Relaxed surfaces of Pd2AlAu (P4/nmm)

Miller indices refer to the conventional cell with roughly a = 2.9 Å, c = 14.2 Å. A slab's termination, or an adsorbate's site, needn't be the most stable one. Unless it was free, the lattice is the bulk crystal's, which may come from another functional.

A (001) slab with F added as an adsorbate (Al8Au8FPd16), relaxed in r2SCAN with the first 24 atoms held:
33
Lattice="5.8732 0 0 0 5.8732 0 0 0 26.2829" pbc="T T F"
Au 2.202 2.202 5.95
Au 5.139 2.202 5.95
Au 2.202 5.139 5.95
Au 5.139 5.139 5.95
Pd 0.734 0.734 7.916
Pd 3.671 0.734 7.916
Pd 0.734 3.671 7.916
Pd 3.671 3.671 7.916
Al 2.202 2.202 9.422
Al 5.139 2.202 9.422
Al 2.202 5.139 9.422
Al 5.139 5.139 9.422
Pd 0.734 0.734 10.893
Pd 3.671 0.734 10.893
Pd 0.734 3.671 10.893
Pd 3.671 3.671 10.893
Pd 2.202 2.202 12.89
Pd 5.139 2.202 12.89
Pd 2.202 5.139 12.89
Pd 5.139 5.139 12.89
Al 0.734 0.734 14.361
Al 3.671 0.734 14.361
Al 0.734 3.671 14.361
Al 3.671 3.671 14.361
Pd 2.18 2.202 15.856
Pd 5.162 2.202 15.856
Pd 2.207 5.139 15.867
Pd 5.135 5.139 15.867
Au 3.671 0.744 17.793
Au 3.671 3.661 17.793
Au 0.734 0.849 17.881
Au 0.734 3.556 17.881
F 0.734 5.139 19.383

A (001) slab with F added as an adsorbate (Al8Au8FPd16), relaxed in r2SCAN with the first 24 atoms held:
33
Lattice="5.8732 0 0 0 5.8732 0 0 0 26.2829" pbc="T T F"
Au 2.202 2.202 5.95
Au 5.139 2.202 5.95
Au 2.202 5.139 5.95
Au 5.139 5.139 5.95
Pd 0.734 0.734 7.916
Pd 3.671 0.734 7.916
Pd 0.734 3.671 7.916
Pd 3.671 3.671 7.916
Al 2.202 2.202 9.422
Al 5.139 2.202 9.422
Al 2.202 5.139 9.422
Al 5.139 5.139 9.422
Pd 0.734 0.734 10.893
Pd 3.671 0.734 10.893
Pd 0.734 3.671 10.893
Pd 3.671 3.671 10.893
Pd 2.202 2.202 12.89
Pd 5.139 2.202 12.89
Pd 2.202 5.139 12.89
Pd 5.139 5.139 12.89
Al 0.734 0.734 14.361
Al 3.671 0.734 14.361
Al 0.734 3.671 14.361
Al 3.671 3.671 14.361
Pd 2.202 2.202 15.854
Pd 5.139 2.202 15.854
Pd 2.202 5.139 15.854
Pd 5.139 5.139 15.879
Au 0.704 0.704 17.822
Au 3.701 0.704 17.822
Au 0.704 3.701 17.822
Au 3.701 3.701 17.822
F 2.202 2.202 19.158

A (001) slab with F added as an adsorbate (Al8Au8FPd16), relaxed in r2SCAN with the first 24 atoms held:
33
Lattice="5.8732 0 0 0 5.8732 0 0 0 26.2829" pbc="T T F"
Au 2.202 2.202 5.95
Au 5.139 2.202 5.95
Au 2.202 5.139 5.95
Au 5.139 5.139 5.95
Pd 0.734 0.734 7.916
Pd 3.671 0.734 7.916
Pd 0.734 3.671 7.916
Pd 3.671 3.671 7.916
Al 2.202 2.202 9.422
Al 5.139 2.202 9.422
Al 2.202 5.139 9.422
Al 5.139 5.139 9.422
Pd 0.734 0.734 10.893
Pd 3.671 0.734 10.893
Pd 0.734 3.671 10.893
Pd 3.671 3.671 10.893
Pd 2.202 2.202 12.89
Pd 5.139 2.202 12.89
Pd 2.202 5.139 12.89
Pd 5.139 5.139 12.89
Al 0.734 0.734 14.361
Al 3.671 0.734 14.361
Al 0.734 3.671 14.361
Al 3.671 3.671 14.361
Pd 2.197 2.197 15.858
Pd 5.144 2.197 15.858
Pd 2.197 5.144 15.858
Pd 5.144 5.144 15.858
Au 3.671 0.734 17.812
Au 0.734 3.671 17.812
Au 3.671 3.671 17.801
Au 0.734 0.734 17.861
F 0.734 0.734 19.885
